Relaxed structures from a DFT study of an ordered monolayer of the carboxylic acid C13H23F3O2 (R-COOH → RCOO* + ½ H2, R = 12,12,12-trifluorododecyl) on bare Mo(110)

They can include metastable forms, forms that only their symmetry keeps from distorting, and reference structures, such as a clean host or a free molecule. Many lattices were held, and may come from another functional. Learned potentials proposed many of the starting structures, and made any amorphous part.

A slab (13 C, 3 F, 22 H, 12 Mo and 2 O atoms), relaxed in rev-vdW-DF2 with the first 6 atoms held:
52
Lattice="0.9076 5.1342 0 -3.6304 2.5671 0 0 0 42" pbc="T T F"
Mo -1.815 1.284 1
Mo -2.723 3.851 1
Mo 0 3.851 1
Mo 0 0 3.223
Mo -0.908 2.567 3.223
Mo -1.815 5.134 3.223
Mo -2.708 3.862 5.435
Mo -0.92 6.413 5.437
Mo 0.001 3.851 5.474
Mo -0.896 2.552 7.542
Mo 0.841 5.15 7.591
Mo -1.832 5.101 7.802
O -1.261 3.668 9.335
O -2.572 6.516 9.34
C -0.179 4.485 9.621
H 0.017 1.764 10.804
C -0.315 5.129 10.981
H -1.265 5.685 10.994
H -2.754 2.91 11.402
C -0.084 0.885 11.467
H -0.441 4.282 11.687
C -0.35 1.325 12.91
H -1.301 1.893 12.949
H -2.703 5.647 12.958
H -0.521 0.424 13.534
H -1.917 4.163 13.502
C -2.87 4.725 13.548
C -3.168 5.095 15.002
H -0.499 3.076 15.053
H -1.926 6.869 15.088
H -3.323 4.167 15.589
H -1.108 5.391 15.601
C -2.073 5.932 15.662
C -2.372 6.271 17.122
H -2.04 2.913 17.232
H 0.291 4.241 17.185
H -1.227 1.432 17.744
H -2.516 5.332 17.693
C -2.192 1.973 17.798
C -2.517 2.294 19.256
H -3.462 2.868 19.303
H -1.233 4.03 19.445
H -1.803 6.488 19.804
H -0.466 2.508 19.917
C -1.413 3.074 19.971
C -1.773 3.35 21.434
H -2.713 3.914 21.505
F -0.453 5.345 21.554
H -1.917 2.413 21.991
C -0.734 4.142 22.174
F 0.472 3.487 22.252
F -1.102 4.434 23.448

A slab (13 C, 3 F, 22 H, 12 Mo and 2 O atoms), relaxed in rev-vdW-DF2 with the first 6 atoms held:
52
Lattice="0.9076 5.1342 0 -3.6304 2.5671 0 0 0 42" pbc="T T F"
Mo -1.815 1.284 1
Mo -2.723 3.851 1
Mo 0 3.851 1
Mo 0 0 3.223
Mo -0.908 2.567 3.223
Mo -1.815 5.134 3.223
Mo -2.735 3.844 5.438
Mo 0.014 3.863 5.435
Mo -0.909 6.415 5.474
Mo -0.964 2.582 7.573
Mo -1.8 5.129 7.555
Mo 0.885 5.099 7.804
O -0.733 1.41 9.351
O -2.136 6.267 9.376
C -1.962 1.953 9.617
H -2.292 3.865 10.55
C -2.078 2.83 10.859
H 0.044 3.072 11.213
H -2.98 2.489 11.401
C -0.866 2.84 11.792
H -0.713 1.839 12.239
H -1.175 4.882 12.41
C -1.063 3.889 12.89
H -2.021 3.702 13.414
H -2.6 6.696 13.407
C 0.064 3.953 13.92
H 0.167 2.97 14.42
H -1.18 0.885 14.464
C -0.16 5.041 14.971
H -2.619 2.764 15.507
H -1.127 4.859 15.483
C -3.585 2.571 16.015
H -2.558 6.726 16.519
H -0.319 2.067 16.559
C -0.203 1.088 17.064
H -1.172 0.896 17.566
H -1.758 3.939 17.623
C -2.731 3.756 18.119
H -2.626 2.779 18.632
H -3.045 5.831 18.654
C -2.988 4.847 19.16
H -0.348 2.117 19.623
H -0.933 5.081 19.806
C -1.925 4.895 20.258
H -1.866 3.911 20.756
H -2.256 6.973 20.852
C -2.228 5.968 21.305
H 0.423 3.225 21.775
F -0.855 1.166 21.943
C -1.218 6.016 22.421
F -1.119 4.827 23.085
F -2.41 1.841 23.34

A slab (13 C, 3 F, 22 H, 12 Mo and 2 O atoms), relaxed in rev-vdW-DF2 with the first 6 atoms held:
52
Lattice="0.9076 5.1342 0 -3.6304 2.5671 0 0 0 42" pbc="T T F"
Mo -1.815 1.284 1
Mo -2.723 3.851 1
Mo 0 3.851 1
Mo 0 0 3.223
Mo -0.908 2.567 3.223
Mo -1.815 5.134 3.223
Mo -2.709 3.862 5.436
Mo -0.919 6.412 5.439
Mo -0.002 3.848 5.474
Mo -0.898 2.557 7.556
Mo 0.846 5.151 7.581
Mo -1.839 5.094 7.794
O -2.55 6.497 9.32
O -1.246 3.708 9.355
C -0.142 4.508 9.603
C -0.17 5.208 10.946
H -0.99 5.944 10.96
H -0.127 0.623 11.066
H -1.296 3.599 11.828
H 0.452 3.409 11.987
C -0.365 4.154 12.049
C -0.448 4.696 13.475
H -1.226 5.483 13.534
H 0.505 5.183 13.762
H -1.707 3.065 14.092
H 0.009 2.791 14.39
C -0.783 3.564 14.448
C -0.985 3.965 15.909
H -1.761 4.753 15.977
H -2.296 2.299 16.3
H -0.057 4.414 16.314
H -0.606 1.986 16.694
C -1.397 2.76 16.756
C -1.692 3.062 18.224
H -2.482 3.836 18.292
H -2.094 6.497 18.481
H -0.796 3.502 18.706
H -1.325 1.053 18.936
C -2.128 1.815 18.993
C -2.478 2.077 20.456
H -3.307 2.809 20.513
H -2.818 5.457 20.691
H -1.621 2.552 20.967
H -1.13 5.21 21.155
C -1.963 5.935 21.204
H 0.453 4.34 22.73
C -2.331 6.21 22.664
F -0.131 1.727 22.817
H -1.492 6.669 23.208
C -2.723 4.976 23.425
F -1.699 4.064 23.514
F -3.119 5.241 24.697

A slab (26 C, 6 F, 44 H, 28 Mo and 4 O atoms), relaxed in rev-vdW-DF2 with the first 14 atoms held:
108
Lattice="-9.076 2.5671 0 -0.9076 -5.1342 0 0 0 42" pbc="T T F"
Mo -2.723 -3.851 1
Mo -9.076 -1.284 1
Mo -6.353 -1.284 1
Mo -3.63 -1.284 1
Mo -0.908 -1.284 1
Mo -7.261 1.283 1
Mo -4.538 1.284 1
Mo -7.261 -2.567 3.223
Mo -4.538 -2.567 3.223
Mo -1.815 -2.567 3.223
Mo -8.168 0 3.223
Mo -5.446 0 3.223
Mo -2.723 0 3.223
Mo 0 0 3.223
Mo -6.325 -1.274 5.434
Mo -3.631 -1.285 5.421
Mo -0.893 -1.271 5.444
Mo -2.722 -3.856 5.476
Mo -5.448 -3.836 5.477
Mo -9.086 -1.301 5.456
Mo -7.275 1.294 5.474
Mo -1.867 -2.573 7.602
Mo -7.297 -2.529 7.618
Mo -2.757 -0.051 7.559
Mo -8.171 -0.011 7.555
Mo -5.482 -0.032 7.628
Mo -4.521 -2.572 7.697
Mo -0.062 -0.042 7.798
O -4.103 -3.962 9.309
O -8.457 1.139 9.34
O -6.12 1.255 9.287
O -1.764 -3.736 9.383
C -3.004 -3.148 9.562
C -7.312 1.886 9.581
H -6.694 -1.086 10.481
H -1.649 -0.844 10.488
H -4.057 -1.646 10.638
C -3.197 -2.319 10.819
H -9.129 -1.811 10.835
C -8.276 -2.509 10.892
C -7.016 -1.757 11.301
C -2.001 -1.507 11.299
H -6.188 -2.47 11.467
H -1.154 -2.181 11.524
H -3.521 -3.022 11.613
H -7.627 1.878 11.669
H -1.667 -4.366 12.317
H -8.102 -0.222 12.349
H -3.173 0.031 12.258
H -5.663 0.471 12.313
C -2.36 -0.67 12.529
C -7.287 -0.941 12.563
C -6.08 -0.183 13.104
C -1.182 0.116 13.104
H -2.779 -1.327 13.317
H -7.679 -1.608 13.355
H -5.275 -0.899 13.362
H -0.371 -0.586 13.381
H -3.267 -3.463 14.038
H -0.852 -2.733 14.107
H -7.247 1.358 14.072
H -5.741 -3.042 14.176
C -2.46 -4.167 14.318
C -6.439 0.646 14.336
C -1.283 -3.38 14.894
C -5.269 1.417 14.94
H -6.872 -0.02 15.107
H -1.983 0.321 15.108
H -9.551 -1.514 15.182
H -4.463 0.709 15.213
H -2.473 -1.825 15.813
H -7.389 -2.202 15.898
H -9.153 1.504 15.941
C -1.667 -2.527 16.103
H -4.998 -1.432 16.087
C -6.581 -2.911 16.172
C -0.502 -1.743 16.704
C -5.431 -2.142 16.819
H -2.107 -3.179 16.884
H -6.119 1.539 16.921
H -8.762 0.124 16.972
H -4.617 -2.847 17.077
H -1.712 -0.237 17.686
H -6.679 -0.685 17.827
H -9.372 -1.961 17.916
C -0.905 -0.949 17.945
C -5.867 -1.395 18.078
H -4.339 0.146 18.106
C -8.819 2.374 18.591
H -1.34 -1.643 18.689
H -7.97 1.684 18.737
H -6.307 -2.117 18.789
C -4.727 -0.648 18.77
H -3.893 -1.347 18.953
H -1.877 -4.004 19.827
C -1.058 -4.733 19.941
F -8.485 -0.432 19.913
H -5.968 0.714 19.953
F -4.36 -3.517 20.129
C -5.18 -0.042 20.1
H -0.516 -0.388 20.618
C -9.016 -1.466 20.658
H -5.596 -0.822 20.76
F -7.963 -2.302 20.942
C -4.067 0.618 20.864
F -3.075 -0.263 21.206
F -9.417 -0.92 21.839
F -4.497 1.201 22.016

A slab (26 C, 6 F, 44 H, 28 Mo and 4 O atoms), relaxed in rev-vdW-DF2 with the first 14 atoms held:
108
Lattice="-9.076 2.5671 0 -0.9076 -5.1342 0 0 0 42" pbc="T T F"
Mo -2.723 -3.851 1
Mo -9.076 -1.284 1
Mo -6.353 -1.284 1
Mo -3.63 -1.284 1
Mo -0.908 -1.284 1
Mo -7.261 1.283 1
Mo -4.538 1.284 1
Mo -7.261 -2.567 3.223
Mo -4.538 -2.567 3.223
Mo -1.815 -2.567 3.223
Mo -8.168 0 3.223
Mo -5.446 0 3.223
Mo -2.723 0 3.223
Mo 0 0 3.223
Mo -5.445 -3.837 5.444
Mo -3.626 -1.311 5.441
Mo -7.277 1.273 5.439
Mo -2.733 -3.839 5.477
Mo -9.083 -1.289 5.455
Mo -6.347 -1.296 5.472
Mo -0.894 -1.267 5.462
Mo -5.4 -0.015 7.534
Mo -1.747 -2.58 7.563
Mo -7.304 -2.509 7.579
Mo -2.796 0.051 7.6
Mo -0.032 -0.006 7.684
Mo -8.137 0.076 7.697
Mo -4.5 -2.549 7.824
O -6.628 0.011 9.285
O -1.53 0.186 9.322
O -2.948 -2.668 9.354
O -6.168 -2.285 9.367
C -7.083 -1.271 9.544
C -3.348 -3.962 9.629
H -8.207 2.08 10.342
H -4.316 -0.717 10.576
H -8.736 -0.548 10.637
C -7.935 -1.296 10.789
H -4.88 -3.338 10.935
C -4.058 -4.07 10.961
C -8.548 -2.624 11.194
C -3.696 -0.297 11.389
H -6.847 1.776 11.424
H -2.869 -1.012 11.544
H -7.305 -0.903 11.614
H -3.337 -3.699 11.721
H -1.209 -4.293 12.095
H -0.692 -1.641 12.123
C -9.478 -2.426 12.387
H -5.632 -2.014 12.441
H -5.393 0.52 12.44
C -4.542 -0.154 12.661
C -9.187 1.423 12.925
H -8.924 -1.922 13.204
C -5.086 -1.466 13.231
H -8.38 0.717 13.204
H -3.954 0.363 13.445
H -4.244 -2.122 13.524
H -1.841 -0.229 13.845
H -2.139 -2.739 13.968
C -1.009 -0.9 14.135
H -6.846 -0.588 14.135
H -7.15 -3.093 14.207
C -6.014 -1.26 14.431
C -1.575 -2.18 14.741
H -0.437 -0.352 14.91
H -0.739 -2.845 15.037
C -6.597 -2.555 15.001
H -5.471 -0.719 15.231
H -5.77 -3.229 15.301
H -3.309 -1.266 15.657
H -3.594 -3.776 15.805
H -8.352 -1.657 15.899
C -2.472 -1.929 15.95
H -7.807 1.005 16.056
C -7.519 -2.324 16.2
C -3.029 -3.208 16.57
H -1.901 -1.369 16.717
C -7.187 1.53 16.808
H -2.188 -3.864 16.87
H -6.964 -1.769 16.983
H -6.361 0.834 17.055
H -4.777 -2.315 17.482
C -3.914 -2.939 17.784
H -9.728 -2.617 17.838
H -4.158 0.355 17.762
H -9.349 0.088 18.006
C -8.011 1.797 18.069
H -3.347 -2.342 18.52
C -3.51 0.919 18.458
H -2.65 0.265 18.686
C -8.61 0.536 18.695
H -8.279 -2.83 18.817
H -7.816 -0.214 18.84
H -6.048 -3.262 19.555
F -5.634 -0.735 19.642
C -5.177 -3.909 19.75
H -1.039 -1.033 19.937
F -1.661 -3.621 19.982
C -9.269 0.836 20.045
C -4.784 -0.001 20.448
H -4.531 -3.376 20.466
C -0.718 -2.953 20.743
H -8.548 1.308 20.733
F -3.78 -0.86 20.82
F -8.808 -1.303 21.012
F -5.489 0.299 21.575
F -1.321 -2.66 21.927

A slab (26 C, 6 F, 44 H, 28 Mo and 4 O atoms), relaxed in rev-vdW-DF2 with the first 14 atoms held:
108
Lattice="-9.076 2.5671 0 -0.9076 -5.1342 0 0 0 42" pbc="T T F"
Mo -2.723 -3.851 1
Mo -9.076 -1.284 1
Mo -6.353 -1.284 1
Mo -3.63 -1.284 1
Mo -0.908 -1.284 1
Mo -7.261 1.283 1
Mo -4.538 1.284 1
Mo -7.261 -2.567 3.223
Mo -4.538 -2.567 3.223
Mo -1.815 -2.567 3.223
Mo -8.168 0 3.223
Mo -5.446 0 3.223
Mo -2.723 0 3.223
Mo 0 0 3.223
Mo -3.601 -1.268 5.431
Mo -0.905 -1.289 5.421
Mo -7.245 1.295 5.447
Mo -5.462 -3.839 5.471
Mo -2.723 -3.839 5.474
Mo -9.073 -1.289 5.478
Mo -6.366 -1.297 5.459
Mo -4.575 -2.515 7.583
Mo -0.035 -0.067 7.552
Mo -8.218 -0.017 7.622
Mo -5.452 0.01 7.569
Mo -2.755 -0.034 7.623
Mo -1.783 -2.57 7.704
Mo -7.325 -2.616 7.802
O -1.406 -4.002 9.298
O -4.269 -3.858 9.261
O -8.14 -1.208 9.382
O -5.69 1.192 9.399
C -5.445 -3.205 9.557
C -9.385 -0.624 9.568
H -4.857 -1.317 10.329
H -8.101 1.7 10.576
C -5.35 -2.229 10.713
H -1.372 -1.778 10.764
C -0.487 -2.434 10.871
H -6.373 -1.928 10.986
C -8.357 0.94 11.336
H -7.474 0.279 11.406
H -3.654 -3.259 11.598
H -0.753 -3.193 11.638
C -4.545 -2.697 11.935
H -3.486 -0.83 12.075
H -7.988 -2.001 12.463
H -5.143 -3.385 12.56
H -0.381 -0.245 12.594
C -4.109 -1.468 12.735
C -8.605 1.618 12.684
H -5.002 -0.858 12.979
C -8.282 -2.772 13.2
H -6.522 1.655 13.253
H -8.915 0.859 13.432
H -2.447 -2.372 13.789
C -3.338 -1.754 14.019
H -2.264 0.122 14.025
H -6.939 -0.61 14.321
H -9.316 -1.397 14.515
C -8.473 -2.115 14.566
H -3.959 -2.358 14.707
C -2.904 -0.463 14.713
H -3.798 0.164 14.899
H -6.37 -2.104 15.076
C -7.218 -1.391 15.056
H -8.771 -2.882 15.309
H -1.264 -1.302 15.846
H -2.025 -3.92 16.002
C -2.162 -0.679 16.03
H -5.836 0.758 16.209
C -7.372 -0.753 16.435
H -8.213 -0.031 16.413
C -2.651 -4.506 16.701
H -2.799 -1.263 16.724
H -3.55 -3.888 16.892
H -5.261 -0.759 16.92
C -6.108 -0.044 16.924
H -7.66 -1.533 17.169
H -0.089 -0.202 17.814
C -1.891 -4.711 18.011
H -0.849 -2.818 17.964
H -5.642 -3.052 18.189
C -6.258 0.544 18.326
H -7.094 1.272 18.331
C -1.462 -3.403 18.673
H -1.613 -0.155 18.715
H -4.146 0.516 18.784
C -4.989 1.226 18.841
H -2.357 -2.791 18.885
H -6.545 -0.261 19.028
H -8.821 -1.607 19.736
H -8.848 0.932 19.939
C -0.673 -3.618 19.964
F -4.391 -1.724 20.081
C -6.061 -3.432 20.287
H -6.874 -2.692 20.379
C -9.393 0.275 20.637
H -1.253 -4.239 20.667
C -4.824 -2.792 20.849
F -3.766 -3.668 20.904
H -1.229 -1.756 20.953
H -5.404 0.86 20.95
F -7.347 -0.542 21.569
C -8.524 0.122 21.858
F -5.004 -2.312 22.107
F -8.16 1.336 22.372
F -9.126 -0.581 22.855

A slab (13 C, 3 F, 22 H, 16 Mo and 2 O atoms), relaxed in rev-vdW-DF2 with the first 8 atoms held:
56
Lattice="5.4456 0 0 -1.8152 5.1342 0 0 0 42" pbc="T T F"
Mo 0.908 1.284 1
Mo 3.63 1.284 1
Mo 0 3.851 1
Mo 2.723 3.851 1
Mo 0 0 3.223
Mo 2.723 0 3.223
Mo -0.908 2.567 3.223
Mo 1.815 2.567 3.223
Mo -0.009 3.864 5.415
Mo 0.913 1.276 5.489
Mo 3.642 1.274 5.468
Mo 2.713 3.836 5.458
Mo 1.88 2.538 7.643
Mo -0.881 2.702 7.564
Mo 0.939 5.067 7.626
Mo 5.392 0.038 7.718
O 2.588 1.239 9.29
O 4.929 1.454 9.313
C 3.825 0.651 9.543
H 3.795 3.853 10.284
H 1.295 4.197 10.774
C 2.049 5.001 10.839
C 3.424 4.423 11.163
H 0.516 0.112 11.315
H 3.536 0.548 11.65
H -0.229 2.429 11.885
H 2.716 2.653 12.179
C 3.401 3.5 12.38
C -0.66 2.967 12.752
H 0.018 3.821 12.947
H 2.969 4.039 13.247
H 1.137 0.965 13.491
H 4.085 1.199 13.791
C -0.675 2.049 13.974
C 0.706 1.512 14.353
H 1.392 2.361 14.544
H 4.342 2.595 14.838
H 0.673 4.623 15.121
H 3.624 4.883 15.387
C 0.682 0.596 15.577
C 2.057 0.055 15.97
H 2.748 0.9 16.155
H 0.246 1.146 16.434
H 2.008 3.174 16.828
H -0.488 3.443 17.02
C 0.19 4.296 17.208
C 1.561 3.773 17.642
H 2.238 4.625 17.822
H -0.262 4.858 18.047
F 3.563 1.839 18.502
H 0.874 2.007 18.735
C 1.463 2.923 18.912
C 2.802 2.499 19.449
H 0.959 3.48 19.719
F 3.561 3.561 19.868
F 2.694 1.646 20.51

A slab (13 C, 3 F, 22 H, 16 Mo and 2 O atoms), relaxed in rev-vdW-DF2 with the first 8 atoms held:
56
Lattice="-5.4456 0 0 -0.9076 -5.1342 0 0 0 42" pbc="T T F"
Mo -5.446 -3.851 1
Mo -2.723 -3.851 1
Mo -3.63 -1.284 1
Mo -0.908 -1.284 1
Mo -4.538 -2.567 3.223
Mo -1.815 -2.567 3.223
Mo -2.723 0 3.223
Mo 0 0 3.223
Mo -5.477 -3.859 5.448
Mo -2.722 -3.838 5.429
Mo -3.618 -1.294 5.468
Mo -0.9 -1.296 5.48
Mo -6.323 -5.094 7.625
Mo -3.564 -5.09 7.571
Mo -4.505 -2.586 7.623
Mo -1.831 -2.546 7.712
O -4.659 -1.254 9.283
O -2.312 -1.174 9.343
C -3.464 -1.921 9.544
H -1.725 -3.875 10.274
H -4.253 -3.524 10.714
C -3.485 -2.738 10.819
C -2.129 -3.347 11.168
H -1.409 -2.538 11.391
H -3.821 -2.072 11.639
H -4.817 -0.093 11.922
H -1.901 -0.075 12.024
C -2.201 -4.335 12.331
C -6.266 -4.802 12.79
H -5.674 -3.923 13.116
H -2.737 -3.872 13.184
H -0.492 -1.601 13.569
H -3.393 -1.448 13.623
C -5.406 -0.694 13.921
C -4.027 -1.087 14.455
H -0.573 -0.295 14.754
H -3.516 -0.185 14.845
H -4.598 -3.051 15.159
H -2.084 -2.947 15.259
C -4.081 -2.152 15.549
C -2.705 -2.55 16.086
H -4.704 -1.785 16.387
H -2.18 -1.644 16.448
H -3.295 -4.486 16.857
H -0.795 -4.427 17
C -2.782 -3.574 17.217
C -1.413 -3.952 17.785
H -3.413 -3.171 18.028
H -0.874 -3.038 18.094
F -3.931 -0.776 18.691
H -1.143 -0.694 18.707
C -1.541 -4.891 18.987
C -4.756 -0.135 19.596
H -2.141 -4.425 19.785
F -4.96 -4.182 20.044
F -4.896 -0.984 20.654

A slab (13 C, 3 F, 22 H, 16 Mo and 2 O atoms), relaxed in rev-vdW-DF2 with the first 8 atoms held:
56
Lattice="5.4456 0 0 -1.8152 5.1342 0 0 0 42" pbc="T T F"
Mo 0.908 1.284 1
Mo 3.63 1.284 1
Mo 0 3.851 1
Mo 2.723 3.851 1
Mo 0 0 3.223
Mo 2.723 0 3.223
Mo -0.908 2.567 3.223
Mo 1.815 2.567 3.223
Mo 2.711 3.86 5.405
Mo 0.934 1.274 5.477
Mo 3.632 1.27 5.488
Mo 0.007 3.827 5.486
Mo 4.481 2.614 7.564
Mo 0.09 0.015 7.655
Mo 1.887 2.634 7.705
Mo 1.035 5.087 7.674
O 0.307 1.709 9.086
O 2.511 1.204 9.339
C 1.23 0.665 9.487
H 2.785 4.21 10.291
C 1.01 0.053 10.847
H -0.116 4.324 10.888
C 3.223 4.721 11.174
H 4.386 0.458 11.374
H 1.364 0.774 11.611
H 1.265 2.933 11.99
H 3.797 2.845 12.059
C 3.232 3.752 12.357
C 1.845 3.339 12.842
H 1.288 4.233 13.188
H 3.797 4.196 13.201
H 2.455 1.411 13.605
H -0.077 1.476 13.628
C 1.899 2.302 13.962
C 0.526 1.867 14.472
H 2.494 2.703 14.806
H -0.026 2.751 14.849
H -0.65 5.066 15.201
H 2.27 5.087 15.259
C 0.604 0.812 15.575
C 4.684 0.364 16.094
H 1.201 1.209 16.42
H 4.129 1.249 16.46
H 3.465 3.553 16.842
H 0.96 3.663 17.046
C 2.969 4.469 17.218
C 1.611 4.108 17.82
H 3.624 4.863 18.016
H 1.109 5.032 18.161
F -0.437 2.194 18.748
H 2.217 2.198 18.695
C 1.745 3.147 19.003
C 0.428 2.799 19.64
H 2.381 3.582 19.791
F -0.233 3.902 20.116
F 0.567 1.934 20.685
